Relaxed structures from a DFT study of a Ga dangling bond (backed by three N) near the interface of SiO2 on the polar faces of GaN

They can include metastable forms and reference structures, such as a clean host or a free molecule. Learned potentials proposed many of the starting structures, and made any amorphous part.

A reaction's end (Ga79H7N75O73Si33, net moment 1 μB), relaxed in r2SCAN:
267
Lattice="11.4786 0 0 -0.4415 11.4701 0 0.483 -0.349 25.1699" pbc="T T T"
N 2.304 8.86 0.433
N 8.46 7.214 0.511
N 4.596 11.126 0.605
N 9.382 4.195 0.699
N 6.25 4.893 0.744
N 3.223 5.745 0.718
N 0.118 6.493 0.716
N 5.412 8.023 0.687
N 1.89 0.474 0.845
N 1.01 3.481 0.848
N 10.711 9.575 0.825
N 7.723 10.367 0.844
N 10.316 1.2 0.905
N 7.198 1.938 0.896
N 4.111 2.735 0.965
Ga 4.073 9.359 1.219
Ga 8.015 5.444 1.269
Ga 1.881 7.074 1.266
Ga 10.254 7.747 1.256
Ga 7.199 8.56 1.327
Ga 1.031 10.101 1.317
Ga 6.76 0.126 1.387
Ga 3.719 0.895 1.35
Ga 8.979 2.444 1.437
Ga 2.763 4.008 1.439
Ga 11.123 4.752 1.363
Ga 4.998 6.214 1.372
Ga 0.565 1.716 1.5
Ga 5.881 3.198 1.525
Ga 9.457 10.901 1.495
N 1.898 7.058 3.249
N 10.251 7.786 3.245
N 4.091 9.328 3.219
N 6.753 0.132 3.345
N 3.679 0.902 3.33
N 11.147 4.735 3.321
N 8.06 5.506 3.258
N 4.987 6.266 3.313
N 7.191 8.547 3.279
N 1.022 10.081 3.279
N 0.584 1.69 3.419
N 8.954 2.449 3.389
N 5.869 3.202 3.438
N 2.767 3.989 3.371
N 9.419 10.857 3.418
Ga 3.216 5.782 3.95
Ga 0.12 6.533 3.907
Ga 8.508 7.271 3.939
Ga 5.414 8.06 3.922
Ga 2.349 8.826 3.931
Ga 10.743 9.551 3.947
Ga 1.912 0.388 3.964
Ga 10.29 1.181 4.027
Ga 7.193 1.911 4.01
Ga 4.084 2.69 4.003
Ga 1 3.486 4
Ga 9.377 4.251 3.966
Ga 6.316 5.009 3.981
Ga 7.637 10.326 3.971
Ga 4.545 11.09 3.958
N 1.895 0.389 5.917
N 7.179 1.923 5.945
N 0.999 3.471 5.932
N 9.375 4.253 5.918
N 6.307 5.011 5.928
N 3.231 5.772 5.897
N 0.13 6.53 5.88
N 8.508 7.284 5.903
N 5.428 8.056 5.894
N 2.352 8.836 5.893
N 10.749 9.564 5.901
N 7.638 10.33 5.926
N 4.549 11.097 5.921
N 10.29 1.172 5.973
N 4.08 2.701 5.953
Ga 8.943 2.461 6.543
Ga 11.151 4.74 6.539
Ga 1.909 7.046 6.51
Ga 10.273 7.797 6.541
Ga 9.417 10.827 6.547
Ga 6.759 0.136 6.568
Ga 3.653 0.898 6.552
Ga 0.598 1.681 6.57
Ga 5.864 3.224 6.553
Ga 2.753 4.003 6.558
Ga 8.056 5.515 6.595
Ga 4.986 6.28 6.574
Ga 7.189 8.554 6.57
Ga 4.116 9.318 6.57
Ga 1.016 10.089 6.573
N 1.934 7.052 8.441
N 6.769 0.143 8.524
N 3.646 0.9 8.501
N 0.613 1.675 8.529
N 8.928 2.461 8.471
N 5.854 3.233 8.498
N 2.725 4.016 8.501
N 11.149 4.721 8.485
N 4.991 6.276 8.541
N 10.267 7.801 8.496
N 7.199 8.562 8.535
N 4.134 9.318 8.543
N 9.437 10.818 8.497
N 8.037 5.51 8.56
N 1.017 10.098 8.55
Ga 10.274 1.179 9.021
Ga 4.061 2.727 9.05
Ga 0.165 6.527 9.014
Ga 7.17 1.952 9.133
Ga 9.38 4.227 9.141
Ga 2.341 8.807 9.138
Ga 4.551 11.135 9.124
Ga 1.913 0.4 9.23
Ga 0.986 3.465 9.196
Ga 6.267 4.987 9.243
Ga 3.217 5.778 9.187
Ga 8.512 7.287 9.199
Ga 5.464 8.031 9.21
Ga 10.748 9.549 9.208
Ga 7.677 10.346 9.169
N 10.241 1.196 10.9
N 4.01 2.746 10.926
N 0.228 6.535 10.887
N 7.135 1.959 11.083
N 9.367 4.215 11.085
N 3.23 5.767 11.123
N 2.382 8.832 11.088
N 7.745 10.374 11.117
N 4.547 11.157 11.104
N 0.917 3.443 11.226
N 8.5 7.275 11.168
N 5.486 8.054 11.235
N 10.788 9.5 11.244
N 1.933 0.413 11.292
N 6.218 4.958 11.257
Ga 4.14 9.353 11.487
Ga 11.114 4.862 11.624
Ga 6.806 0.165 11.706
Ga 3.757 1.048 11.736
Ga 0.443 1.586 11.707
Ga 8.926 2.424 11.673
Ga 5.726 3.118 11.722
Ga 10.336 7.616 11.679
Ga 9.539 10.919 11.682
Ga 2.752 3.983 11.787
Ga 8.018 5.457 11.777
Ga 1.904 7.033 11.811
Ga 7.274 8.623 11.883
Ga 1.09 10.042 11.919
Ga 4.92 6.271 11.974
O 10.524 6.135 13.031
O 10.952 0.333 13.197
O 4.888 2.015 13.2
H 2.941 3.832 13.29
O 8.914 1.983 13.434
O 6.198 11.272 13.441
O 8.144 5.277 13.575
H 1.092 5.379 13.635
H 0.982 4.645 13.714
O 7.432 8.922 13.681
O 1.431 9.75 13.67
O 4.818 6.375 13.805
Si 9.563 5.599 14.243
Si 9.809 0.929 14.259
Si 7.08 10.335 14.404
Si 4.952 2.384 14.806
O 8.492 11.117 14.758
O 6.026 3.619 14.878
O 10.181 4.274 14.924
O 3.058 7.99 14.867
Si 2.359 9.451 14.938
O 3.562 10.556 14.948
Si 3.924 6.644 15.124
O 2.865 5.414 15.343
O 9.594 6.825 15.296
O 3.497 2.835 15.357
O 10.552 1.694 15.474
O 5.434 1.15 15.72
O 0.984 3.466 15.725
O 6.108 10.2 15.711
Si 10.879 3.217 15.933
Si 2.507 3.963 15.965
O 7.334 5.85 16.034
Si 4.739 11.033 15.967
Si 6.743 4.319 16.157
O 1.533 9.554 16.311
O 4.76 6.813 16.546
Si 8.486 6.947 16.451
O 7.878 3.308 16.697
O 8.166 8.526 16.666
O 10.491 9.865 16.85
O 5.587 4.455 17.292
O 10.319 3.386 17.461
O 2.632 4.066 17.548
Si 0.482 9.582 17.51
Si 9.011 9.653 17.486
O 4.224 10.782 17.48
O 8.104 10.981 17.674
Si 5.245 5.947 17.857
O 9.088 6.469 17.875
Si 8.793 3.215 18.042
O 0.507 8.153 18.297
O 0.898 10.783 18.536
O 6.576 6.436 18.692
O 8.558 1.826 18.814
Si 2.735 4.853 18.937
O 4.04 5.822 18.921
Si 4.864 -0.184 19.008
Si 7.998 0.321 18.983
O 9.366 9.2 19.009
O 6.407 0.272 19.132
O 8.321 4.364 19.096
Si 8.109 5.974 19.071
O 1.439 5.788 19.199
O 3.977 1.156 19.259
Si 0.978 7.29 19.59
O 2.895 3.657 19.991
O 4.013 10.046 19.998
Si 1.186 -0.146 20.065
O 2.258 8.037 20.233
O 1.642 1.392 20.285
Si 3.123 2.09 20.287
O 8.137 11.086 20.331
Si 9.419 10.109 20.359
O 8.58 6.626 20.463
O 10.684 11.105 20.486
O 11.218 7.133 20.645
Si 2.862 9.367 20.935
O 1.669 10.452 21.058
Si 9.759 7.367 21.297
O 9.466 8.953 21.475
O 3.973 2.173 21.656
O 5.355 0.027 22.333
O 3.247 8.922 22.456
Si 4.843 1.469 22.801
O 9.661 6.755 22.82
O 5.734 8.958 23.404
O 4.921 4.464 23.508
O 11.065 4.595 23.537
O 1.125 7.651 23.505
O 6.059 2.235 23.563
O 9.785 2.23 23.615
O 8.368 4.415 23.629
O 2.33 5.044 23.56
O 1.126 1.19 23.724
O 6.978 6.562 23.654
O 7.795 -0.245 23.8
O 4.281 6.908 23.798
O 8.323 8.638 23.832
Si 2.296 8.702 23.773
Ga 5.608 10.698 23.783
O 9.919 10.653 23.822
O 3.706 1.039 23.947
Ga 0.765 5.902 23.926
Si 8.532 7.052 23.942
O 1.655 10.203 23.868
Si 9.796 3.77 24.044
Ga 6.609 4.003 23.964
Ga 10.862 0.895 24.101
Si 3.78 5.382 24.09
Si 5.739 7.559 24.087
Si 8.452 10.172 24.243
Si 2.319 0.283 24.254
H 7.652 1.556 25.04
H 1.504 3.08 24.994
H 11.138 9.346 24.978
H 4.67 2.411 25.12

A reaction's end (Ga79H7N75O73Si33, net moment 1 μB), relaxed in r2SCAN:
267
Lattice="11.4786 0 0 -0.4415 11.4701 0 0.483 -0.349 25.1699" pbc="T T T"
N 2.306 8.879 0.432
N 8.463 7.232 0.512
N 4.601 11.145 0.602
N 9.386 4.211 0.697
N 6.255 4.91 0.741
N 3.228 5.763 0.715
N 0.121 6.509 0.716
N 5.416 8.044 0.685
N 1.894 0.491 0.845
N 1.016 3.498 0.847
N 10.715 9.595 0.824
N 7.727 10.387 0.843
N 10.321 1.216 0.903
N 7.204 1.954 0.894
N 4.119 2.752 0.963
Ga 4.077 9.38 1.215
Ga 3.725 0.913 1.348
Ga 8.02 5.461 1.266
Ga 1.885 7.093 1.26
Ga 10.259 7.767 1.253
Ga 7.204 8.581 1.326
Ga 1.034 10.12 1.317
Ga 6.764 0.143 1.389
Ga 8.984 2.459 1.435
Ga 2.77 4.025 1.434
Ga 11.127 4.768 1.361
Ga 5.005 6.233 1.367
Ga 0.57 1.733 1.499
Ga 5.889 3.215 1.523
Ga 9.461 10.919 1.496
N 1.907 7.079 3.242
N 10.258 7.809 3.243
N 4.099 9.349 3.217
N 6.762 0.15 3.349
N 3.687 0.918 3.328
N 11.154 4.752 3.319
N 8.069 5.523 3.254
N 4.999 6.286 3.307
N 7.199 8.568 3.279
N 1.028 10.101 3.279
N 0.592 1.707 3.419
N 8.962 2.464 3.386
N 5.882 3.218 3.437
N 2.777 4.006 3.367
N 9.427 10.876 3.418
Ga 3.227 5.804 3.936
Ga 0.129 6.555 3.894
Ga 8.515 7.288 3.934
Ga 5.423 8.081 3.917
Ga 2.356 8.848 3.928
Ga 1.921 0.406 3.965
Ga 10.298 1.199 4.028
Ga 7.205 1.929 4.016
Ga 4.097 2.704 3.997
Ga 1.009 3.503 3.995
Ga 9.382 4.265 3.963
Ga 6.326 5.025 3.978
Ga 10.75 9.573 3.951
Ga 7.647 10.345 3.976
Ga 4.552 11.109 3.961
N 1.907 0.409 5.918
N 4.099 2.712 5.946
N 1.013 3.49 5.928
N 9.38 4.262 5.915
N 6.32 5.025 5.926
N 3.246 5.798 5.88
N 0.139 6.555 5.864
N 8.516 7.298 5.897
N 5.44 8.08 5.889
N 2.362 8.86 5.891
N 10.758 9.59 5.907
N 7.653 10.351 5.934
N 4.557 11.118 5.927
N 10.303 1.19 5.973
N 7.198 1.94 5.954
Ga 2.78 4.024 6.527
Ga 11.156 4.767 6.51
Ga 1.919 7.067 6.494
Ga 10.281 7.819 6.529
Ga 6.768 0.154 6.572
Ga 3.659 0.917 6.564
Ga 0.608 1.696 6.57
Ga 8.964 2.469 6.564
Ga 5.878 3.238 6.558
Ga 8.069 5.53 6.594
Ga 5.003 6.3 6.561
Ga 7.203 8.572 6.567
Ga 4.126 9.337 6.57
Ga 1.029 10.112 6.582
Ga 9.43 10.855 6.566
N 11.148 4.757 8.447
N 1.945 7.07 8.423
N 6.777 0.16 8.528
N 3.643 0.922 8.518
N 0.631 1.703 8.53
N 8.961 2.458 8.5
N 5.873 3.242 8.507
N 2.769 4.044 8.458
N 5.019 6.298 8.524
N 10.272 7.823 8.48
N 7.216 8.576 8.532
N 4.145 9.337 8.544
N 9.454 10.851 8.521
N 8.055 5.521 8.563
N 1.032 10.124 8.562
Ga 0.172 6.554 8.99
Ga 10.324 1.201 9.102
Ga 7.192 1.962 9.147
Ga 4.072 2.746 9.057
Ga 1.014 3.51 9.094
Ga 9.399 4.234 9.139
Ga 2.353 8.82 9.136
Ga 4.554 11.157 9.126
Ga 6.283 5.002 9.238
Ga 3.244 5.803 9.154
Ga 8.527 7.301 9.195
Ga 5.479 8.05 9.203
Ga 10.762 9.563 9.201
Ga 7.684 10.362 9.165
Ga 1.906 0.43 9.28
N 4.011 2.771 10.942
N 0.233 6.591 10.858
N 10.326 1.189 10.989
N 1.039 3.795 11.024
N 7.163 1.963 11.099
N 9.387 4.207 11.087
N 3.282 5.823 11.073
N 2.406 8.804 11.086
N 7.727 10.37 11.112
N 4.542 11.178 11.101
N 8.52 7.279 11.178
N 5.504 8.072 11.227
N 10.8 9.497 11.225
N 1.928 0.394 11.334
N 6.234 4.967 11.255
Ga 4.153 9.369 11.481
Ga 11.097 4.923 11.607
Ga 6.802 0.172 11.719
Ga 8.972 2.406 11.706
Ga 5.746 3.122 11.723
Ga 10.349 7.639 11.67
Ga 9.505 10.871 11.678
Ga 3.744 1.063 11.757
Ga 2.809 4.068 11.78
Ga 8.033 5.454 11.769
Ga 1.923 7.014 11.775
Ga 7.277 8.624 11.893
Ga 1.114 10.003 11.902
Ga 4.947 6.298 11.965
Ga 0.407 1.355 12.13
H 0.681 2.515 13.107
O 10.643 6.067 13.073
O 4.884 2.027 13.198
O 10.795 0.067 13.295
H 2.804 3.995 13.297
H 1.716 6.892 13.28
O 6.143 11.225 13.436
O 8.887 1.895 13.45
O 8.192 5.301 13.558
O 7.421 8.916 13.693
O 1.408 9.698 13.659
O 4.788 6.389 13.791
Si 9.613 5.565 14.249
Si 9.725 0.836 14.327
Si 6.999 10.3 14.437
Si 4.945 2.399 14.804
O 6.042 3.614 14.871
O 10.136 4.211 14.938
O 3.136 8.064 14.943
Si 2.329 9.467 14.947
O 8.35 11.114 14.905
O 3.459 10.648 14.954
Si 3.915 6.658 15.127
O 3.491 2.884 15.317
O 2.808 5.459 15.317
O 9.627 6.796 15.299
O 10.556 1.63 15.467
O 5.414 1.161 15.724
O 0.966 3.468 15.696
O 5.982 10.143 15.703
Si 10.875 3.162 15.92
Si 2.479 3.994 15.927
O 7.36 5.811 16.032
Si 4.663 11.051 15.971
Si 6.761 4.286 16.165
O 1.473 9.552 16.301
Si 8.504 6.917 16.444
O 4.771 6.755 16.543
O 8.151 8.492 16.648
O 7.884 3.26 16.698
O 10.444 9.879 16.863
O 5.608 4.412 17.303
O 10.329 3.318 17.457
O 2.628 4.081 17.512
Si 0.44 9.596 17.513
Si 8.963 9.633 17.485
O 4.163 10.806 17.487
O 8.026 10.937 17.688
Si 5.253 5.903 17.861
O 9.1 6.454 17.875
Si 8.802 3.171 18.042
O 0.475 8.175 18.313
O 0.868 10.803 18.527
O 6.585 6.398 18.692
O 8.55 1.789 18.824
Si 2.718 4.849 18.913
O 4.045 5.788 18.924
Si 4.82 -0.17 19.015
Si 7.954 0.297 18.997
O 9.32 9.175 19.006
O 6.363 0.285 19.143
O 8.343 4.335 19.084
Si 8.121 5.944 19.067
O 1.429 5.798 19.159
O 3.934 1.167 19.266
Si 0.966 7.29 19.582
O 2.833 3.65 19.971
O 3.975 10.059 20.002
Si 1.146 -0.154 20.065
O 2.256 8.02 20.227
O 1.61 1.378 20.319
Si 3.081 2.095 20.297
O 8.089 11.053 20.342
Si 9.382 10.088 20.353
O 8.588 6.592 20.464
O 10.638 11.098 20.466
O 11.219 7.117 20.65
Si 2.832 9.361 20.93
O 1.613 10.418 21.049
Si 9.757 7.351 21.295
O 9.457 8.936 21.469
O 3.948 2.196 21.656
O 5.348 0.05 22.327
O 3.235 8.93 22.451
Si 4.834 1.492 22.793
O 9.662 6.759 22.826
O 5.731 8.98 23.401
O 4.924 4.487 23.503
O 11.071 4.605 23.536
O 1.115 7.671 23.512
O 9.786 2.244 23.615
O 6.053 2.255 23.553
O 8.37 4.428 23.628
O 2.332 5.067 23.558
O 1.128 1.21 23.725
O 6.979 6.582 23.654
O 7.797 -0.227 23.796
O 4.284 6.929 23.798
Si 2.291 8.719 23.774
O 8.325 8.655 23.832
Ga 5.609 10.722 23.774
O 9.921 10.669 23.817
O 3.707 1.059 23.948
Ga 0.764 5.919 23.924
Si 8.533 7.069 23.943
O 1.657 10.224 23.866
Si 9.799 3.784 24.042
Ga 6.61 4.019 23.959
Ga 10.864 0.91 24.099
Si 3.783 5.402 24.087
Si 5.742 7.581 24.084
Si 8.454 10.19 24.241
Si 2.321 0.302 24.255
H 7.66 1.57 25.038
H 1.508 3.096 24.993
H 11.142 9.366 24.977
H 4.68 2.426 25.118

A reaction's end (Ga79H7N75O73Si33, net moment 1 μB), relaxed in r2SCAN:
267
Lattice="11.4786 0 0 -0.4415 11.4701 0 0.483 -0.349 25.1699" pbc="T T T"
N 2.305 8.869 0.436
N 8.461 7.225 0.515
N 4.597 11.136 0.606
N 9.383 4.205 0.702
N 6.251 4.903 0.746
N 3.224 5.755 0.721
N 0.119 6.502 0.72
N 5.413 8.033 0.691
N 1.893 0.484 0.846
N 10.713 9.586 0.827
N 7.725 10.377 0.844
N 10.317 1.21 0.907
N 7.2 1.948 0.898
N 1.013 3.491 0.851
N 4.114 2.745 0.966
Ga 4.075 9.37 1.221
Ga 8.016 5.454 1.272
Ga 1.882 7.084 1.268
Ga 10.256 7.758 1.258
Ga 7.201 8.571 1.33
Ga 1.033 10.112 1.319
Ga 6.762 0.136 1.388
Ga 3.723 0.906 1.353
Ga 8.98 2.454 1.44
Ga 2.766 4.018 1.442
Ga 11.124 4.761 1.366
Ga 5 6.224 1.376
Ga 0.567 1.726 1.501
Ga 5.883 3.209 1.528
Ga 9.458 10.911 1.497
N 10.255 7.798 3.247
N 4.096 9.34 3.222
N 6.757 0.143 3.347
N 3.684 0.914 3.332
N 11.15 4.746 3.323
N 8.063 5.518 3.261
N 4.991 6.277 3.317
N 1.902 7.069 3.251
N 7.194 8.558 3.282
N 1.027 10.093 3.281
N 0.588 1.701 3.421
N 8.956 2.461 3.391
N 5.873 3.214 3.441
N 2.771 4 3.374
N 9.422 10.868 3.42
Ga 0.124 6.545 3.908
Ga 8.511 7.283 3.941
Ga 5.419 8.071 3.926
Ga 2.353 8.837 3.932
Ga 10.747 9.562 3.949
Ga 1.917 0.4 3.965
Ga 10.293 1.193 4.027
Ga 7.196 1.922 4.013
Ga 4.089 2.702 4.006
Ga 1.003 3.497 4.002
Ga 9.38 4.263 3.97
Ga 6.321 5.02 3.987
Ga 3.22 5.794 3.953
Ga 7.64 10.337 3.975
Ga 4.549 11.102 3.962
N 1.904 0.404 5.918
N 7.183 1.935 5.95
N 1.004 3.484 5.934
N 9.379 4.266 5.921
N 6.314 5.023 5.935
N 3.236 5.785 5.9
N 0.136 6.543 5.88
N 8.514 7.296 5.905
N 5.436 8.069 5.899
N 2.36 8.846 5.894
N 10.755 9.577 5.902
N 7.642 10.341 5.93
N 4.554 11.11 5.926
N 10.294 1.185 5.972
N 4.086 2.715 5.956
Ga 8.948 2.473 6.544
Ga 11.156 4.755 6.54
Ga 1.913 7.058 6.513
Ga 10.28 7.81 6.541
Ga 9.422 10.841 6.547
Ga 6.765 0.148 6.573
Ga 3.661 0.913 6.557
Ga 0.603 1.692 6.568
Ga 5.868 3.236 6.561
Ga 2.759 4.016 6.56
Ga 8.063 5.53 6.602
Ga 4.992 6.292 6.578
Ga 7.198 8.565 6.578
Ga 4.123 9.33 6.573
Ga 1.026 10.102 6.57
N 1.937 7.064 8.445
N 6.778 0.155 8.53
N 3.657 0.921 8.509
N 0.618 1.687 8.526
N 8.933 2.473 8.472
N 5.859 3.246 8.509
N 2.73 4.03 8.501
N 11.153 4.739 8.486
N 4.998 6.288 8.545
N 10.276 7.817 8.493
N 7.213 8.57 8.547
N 4.144 9.331 8.546
N 1.033 10.113 8.542
N 9.442 10.833 8.495
N 8.047 5.528 8.569
Ga 10.279 1.192 9.021
Ga 0.168 6.545 9.024
Ga 7.177 1.964 9.14
Ga 4.063 2.748 9.066
Ga 9.386 4.237 9.143
Ga 2.35 8.818 9.141
Ga 4.559 11.148 9.127
Ga 1.922 0.414 9.224
Ga 0.989 3.48 9.187
Ga 6.277 5.002 9.248
Ga 3.222 5.791 9.19
Ga 8.533 7.302 9.215
Ga 5.472 8.042 9.212
Ga 10.763 9.568 9.195
Ga 7.686 10.357 9.175
N 10.247 1.206 10.902
N 4.003 2.78 10.949
N 0.224 6.549 10.899
N 7.139 1.97 11.092
N 9.372 4.217 11.081
N 3.235 5.78 11.123
N 2.394 8.837 11.091
N 7.753 10.381 11.126
N 4.553 11.172 11.106
N 0.916 3.45 11.206
N 8.538 7.289 11.201
N 5.497 8.062 11.236
N 10.811 9.525 11.201
N 1.945 0.43 11.291
N 6.234 4.974 11.262
Ga 4.151 9.364 11.488
Ga 11.122 4.856 11.626
Ga 6.812 0.174 11.714
Ga 3.766 1.067 11.742
Ga 0.453 1.599 11.687
Ga 8.934 2.429 11.685
Ga 5.733 3.136 11.726
Ga 10.373 7.652 11.706
Ga 9.553 10.923 11.674
Ga 2.728 4.01 11.801
Ga 8.038 5.465 11.78
Ga 1.906 7.035 11.828
Ga 7.282 8.629 11.89
Ga 1.102 10.057 11.901
Ga 4.926 6.279 11.971
O 10.697 5.982 13.115
O 10.941 0.292 13.197
O 4.882 2.027 13.201
H 2.741 3.908 13.322
O 8.925 1.959 13.441
O 6.181 11.276 13.445
O 8.207 5.294 13.567
O 7.391 8.913 13.693
O 1.411 9.74 13.66
O 4.811 6.335 13.8
H 10.594 8.888 13.833
H 9.885 8.649 13.915
Si 9.809 0.892 14.263
Si 9.631 5.522 14.264
Si 7.052 10.332 14.411
Si 4.947 2.393 14.807
O 3.094 8.01 14.836
O 8.473 11.094 14.764
O 6.05 3.602 14.876
Si 2.353 9.448 14.923
O 3.532 10.578 14.937
O 10.109 4.173 14.986
Si 3.904 6.631 15.105
O 3.495 2.876 15.329
O 2.789 5.442 15.292
O 9.643 6.748 15.323
O 10.567 1.622 15.492
O 5.403 1.156 15.729
O 0.963 3.45 15.695
O 6.078 10.201 15.715
Si 2.473 3.984 15.923
Si 10.876 3.146 15.959
O 7.345 5.819 16.035
Si 4.708 11.037 15.966
Si 6.758 4.29 16.167
O 1.526 9.515 16.298
O 4.736 6.765 16.534
Si 8.51 6.9 16.451
O 8.19 8.486 16.638
O 7.881 3.274 16.718
O 10.492 9.847 16.847
O 5.591 4.422 17.291
O 10.331 3.304 17.496
O 2.618 4.093 17.505
Si 0.484 9.563 17.505
Si 9.01 9.62 17.476
O 4.187 10.768 17.473
O 8.096 10.943 17.668
Si 5.239 5.913 17.85
O 9.09 6.438 17.888
Si 8.795 3.173 18.063
O 0.504 8.143 18.305
O 0.906 10.771 18.52
O 6.573 6.403 18.686
O 8.538 1.786 18.832
Si 2.724 4.84 18.914
O 4.038 5.797 18.919
Si 4.844 -0.21 19.003
Si 7.983 0.278 18.98
O 9.357 9.162 18.999
O 6.392 0.228 19.117
O 8.328 4.332 19.108
Si 8.104 5.942 19.077
O 1.43 5.77 19.19
O 3.97 1.135 19.259
Si 0.971 7.269 19.592
O 2.875 3.628 19.951
O 3.993 10.025 19.995
Si 1.176 -0.169 20.053
O 2.255 8.004 20.243
O 1.637 1.365 20.29
Si 3.113 2.072 20.28
Si 9.411 10.078 20.345
O 8.117 11.039 20.326
O 8.571 6.6 20.47
O 10.667 11.087 20.452
O 11.211 7.104 20.645
Si 2.847 9.344 20.934
O 1.64 10.415 21.049
Si 9.753 7.344 21.296
O 9.471 8.932 21.468
O 3.965 2.178 21.647
O 5.348 0.035 22.332
O 3.242 8.917 22.457
Si 4.839 1.479 22.795
O 9.658 6.75 22.826
O 5.733 8.969 23.408
O 4.919 4.471 23.512
O 11.068 4.6 23.541
O 1.117 7.663 23.513
O 6.058 2.244 23.554
O 9.785 2.238 23.619
O 8.367 4.42 23.632
O 2.33 5.057 23.563
O 1.126 1.199 23.727
O 6.978 6.572 23.659
O 7.795 -0.237 23.8
O 4.284 6.917 23.803
O 8.327 8.646 23.83
Si 2.294 8.71 23.778
Ga 5.607 10.709 23.781
O 9.92 10.662 23.821
O 3.705 1.056 23.946
Ga 0.763 5.911 23.929
Si 8.532 7.06 23.946
O 1.662 10.215 23.867
Si 9.797 3.778 24.047
Ga 6.608 4.01 23.965
Ga 10.862 0.903 24.103
Si 3.78 5.391 24.094
Si 5.74 7.569 24.09
Si 8.453 10.181 24.242
Si 2.321 0.294 24.256
H 7.656 1.566 25.041
H 1.506 3.092 24.997
H 11.14 9.356 24.98
H 4.671 2.421 25.121
